Relaxed surfaces of Co3IrSi2P2 (P21)

Miller indices refer to the conventional cell with roughly a = 6.6 Å, b = 5.7 Å, c = 5.1 Å, beta = 90.1°. A slab's termination, or an adsorbate's site, needn't be the most stable one. Unless it was free, the lattice is the bulk crystal's, which may come from another functional.

A (210) slab (24 Co, 8 Ir, 16 P and 16 Si atoms), relaxed in r2SCAN with the first 25 atoms held:
64
Lattice="5.1203 0 0 0.0071 13.185 0 0 0 24.9276" pbc="T T F"
Co 1.27 5.603 10.742
Co 3.84 8.906 10.777
Co 3.858 2.158 10.999
Co 1.263 9.385 11.007
Co 1.295 12.08 10.987
Ir 3.835 6.1 11.078
Ir 1.293 2.696 11.264
Co 3.872 12.517 11.289
P 2.289 0.708 11.916
P 2.838 10.611 11.893
Si 2.938 4.156 12.04
Si 2.19 7.496 11.963
Si 0.328 5.704 12.888
Si 4.8 9 12.888
P 4.738 2.564 12.981
P 0.389 12.454 12.978
Co 3.833 0.649 13.641
Co 1.27 10.531 13.606
Co 1.256 1.128 13.871
Co 1.288 3.822 13.851
Co 3.858 7.086 13.863
Ir 3.835 11.028 13.943
Ir 1.293 7.624 14.128
Co 3.865 4.26 14.153
P 2.831 2.354 14.757
P 0.447 2.539 7.334
P 4.779 5.764 7.322
Si 0.311 8.871 7.482
Si 4.723 12.247 7.461
Co 1.301 0.563 8.063
Co 3.837 3.849 8.096
Ir 3.887 1.139 8.176
Co 1.179 4.417 8.243
Co 1.264 6.998 8.29
Co 3.83 10.313 8.32
Ir 1.244 10.891 8.413
Co 3.917 7.513 8.554
P 2.861 5.6 8.923
Si 2.167 2.501 9.025
P 2.296 8.879 8.983
Si 2.892 12.393 9.124
Si 0.279 0.776 10.035
Si 4.82 4.079 10.056
P 0.369 7.51 10.175
P 4.785 10.803 10.168
P 2.327 5.659 14.731
Si 2.207 12.428 14.84
Si 2.931 9.077 14.87
Si 4.81 0.778 15.786
Si 0.339 10.648 15.84
P 0.378 4.262 15.879
P 4.779 7.555 15.957
Co 1.316 2.305 16.411
Co 3.814 5.646 16.371
Co 1.324 6.169 16.586
Ir 3.854 2.862 16.712
Co 1.388 8.771 16.653
Co 3.798 12.013 16.685
Co 3.87 9.315 16.841
Ir 1.254 12.63 16.928
Si 3.011 0.84 17.453
Si 2.153 4.282 17.478
P 2.232 10.59 17.532
P 2.911 7.37 17.589

A (10-1) slab (18 Co, 6 Ir, 12 P and 12 Si atoms), relaxed in r2SCAN:
48
Lattice="5.6998 0 0 0 8.369 0 0 0 25.9818" pbc="T T F"
P 0.425 0.663 7.263
Si 2.182 4.737 7.338
Ir 1.724 7.086 7.418
Co 1.112 2.722 7.721
Co 4.639 1.633 8.545
P 5.241 3.885 8.595
Co 3.866 5.581 8.613
Si 3.377 8.081 8.669
P 2.598 2.148 9.097
Si 0.446 6.197 9.08
Co 1.193 0.47 9.37
Co 1.661 4.316 9.628
Co 4.021 3.321 10.429
Ir 4.623 7.278 10.526
P 3.194 5.436 10.689
Si 5.18 1.316 10.751
P 0.318 3.838 11.246
Si 2.336 7.98 11.19
Ir 1.754 2.019 11.407
Co 1.187 5.988 11.569
Co 4.552 4.963 12.413
Co 4 0.454 12.59
Si 3.4 2.984 12.753
P 5.37 7.123 12.774
Si 0.55 1.161 13.229
P 2.52 5.391 13.208
Co 1.15 3.691 13.392
Co 1.702 7.551 13.569
Co 4.037 6.525 14.413
Ir 4.604 2.126 14.575
P 3.168 0.306 14.736
Si 5.186 4.533 14.791
Si 2.33 2.829 15.23
P 0.344 7.077 15.293
Ir 1.773 5.235 15.456
Co 1.172 0.824 15.553
Co 4.511 8.197 16.354
Co 4.043 3.675 16.611
P 5.448 1.996 16.884
Si 3.296 6.317 16.902
Si 0.527 4.433 17.313
P 2.391 0.26 17.386
Co 1.789 2.512 17.437
Co 1.017 6.932 17.368
Co 3.962 1.422 18.26
Ir 4.574 5.428 18.564
Si 5.032 7.777 18.644
P 3.275 3.482 18.719

A (100) slab (12 Co, 4 Ir, 8 P and 8 Si atoms), relaxed in r2SCAN:
32
Lattice="5.1203 0 0 0 5.6998 0 0 0 26.2403" pbc="T T F"
Co 1.157 1.738 7.432
P 2.831 3.047 7.355
P 0.361 5.483 7.352
Co 3.757 1.155 7.453
Co 1.268 4.005 8.771
Ir 3.83 4.571 8.828
Si 2.148 0.495 8.947
Si 4.763 2.333 9.016
Si 0.317 5.14 10.612
Si 2.921 3.394 10.663
Co 3.851 1.133 10.841
Ir 1.288 1.731 10.781
P 2.289 0.341 12.316
P 4.74 2.488 12.306
Co 1.289 4.01 12.41
Co 3.867 4.535 12.442
Co 3.831 1.16 13.83
Co 1.253 1.685 13.799
P 2.831 3.191 13.925
P 0.381 5.338 13.935
Co 1.27 3.983 15.399
Ir 3.832 4.581 15.46
Si 2.199 0.544 15.578
Si 4.803 2.29 15.628
Si 0.357 5.183 17.224
Si 2.972 3.345 17.293
Ir 1.29 1.721 17.412
Co 3.852 1.155 17.47
Co 1.363 4.005 18.787
Co 3.963 4.588 18.809
P 2.289 0.197 18.885
P 4.76 2.633 18.888

A (010) slab (12 Co, 4 Ir, 8 P and 8 Si atoms), relaxed in r2SCAN with the first 12 atoms held:
32
Lattice="5.1203 0 0 0.0071 6.6253 0 0 0 25.0088" pbc="T T F"
Co 3.858 2.336 10.802
Co 3.84 5.919 10.825
Ir 1.293 2.377 11.401
Co 1.263 5.96 11.355
Si 4.8 4.141 11.968
P 4.738 0.827 12.149
P 2.838 5.811 12.86
Si 2.938 2.44 13.052
Co 1.288 0.706 13.675
Co 1.27 4.289 13.652
Co 3.865 0.665 14.205
Ir 3.835 4.248 14.251
P 2.801 5.841 7.083
Si 2.857 2.411 7.837
Co 1.416 0.625 8.096
Co 1.345 4.425 8.112
Co 3.893 0.547 8.544
Ir 3.872 4.375 8.508
Si 0.217 2.448 8.91
P 0.369 5.842 9.346
P 2.337 0.798 10.05
Si 2.24 4.188 10.217
Si 0.319 2.471 14.795
P 0.382 5.816 14.959
P 2.291 0.788 15.689
Si 2.374 4.228 16.198
Co 3.791 2.168 16.474
Co 3.844 6.067 16.474
Co 1.169 6.086 16.924
Ir 1.199 2.319 16.982
Si 4.729 4.133 17.103
P 4.731 0.809 17.939

A (011) slab (18 Co, 6 Ir, 12 P and 12 Si atoms), relaxed in r2SCAN with the first 20 atoms held:
48
Lattice="6.6253 0 0 -0.0055 7.6619 0 0 0 25.0883" pbc="T T F"
P 0.811 3.755 10.105
Si 4.182 3.681 10.31
P 5.794 5.557 11.047
Si 2.479 5.731 10.969
P 5.808 1.272 11.605
Si 2.438 1.06 11.657
Co 0.658 7.244 11.736
Ir 2.373 3.388 11.777
Co 5.956 3.444 11.771
Ir 4.241 7.232 11.792
Co 0.702 1.698 13.299
Co 4.285 1.73 13.3
Co 2.329 5.541 13.277
Co 5.912 5.538 13.309
Si 4.135 4.045 13.357
P 0.821 3.949 13.521
P 0.806 7.177 13.914
Si 4.176 7.103 14.119
Si 2.479 1.491 14.778
P 5.794 1.317 14.856
Si 2.382 2.368 7.314
P 5.882 2.063 7.36
Si 2.427 5.224 7.815
P 5.811 5.564 7.759
Ir 4.337 3.737 7.966
Co 0.536 3.792 7.99
Ir 2.379 7.608 8.043
Co 5.921 0.018 8.139
Si 4.122 0.606 9.484
Co 2.31 2.149 9.516
Co 0.679 5.908 9.51
Co 4.308 5.935 9.478
P 0.842 0.477 9.624
Co 5.928 2.118 9.582
Co 0.67 2.971 15.485
Si 2.429 4.484 15.499
P 5.818 4.695 15.465
Co 5.983 6.864 15.542
Ir 4.241 3 15.625
Ir 2.35 6.83 15.611
Co 4.249 5.295 16.832
Co 6.057 1.275 17.046
Co 0.706 5.062 16.961
Co 2.125 1.34 17.131
Si 4.178 7.454 17.138
P 0.755 7.226 17.385
P 0.764 2.978 17.675
Si 4.098 2.098 17.822
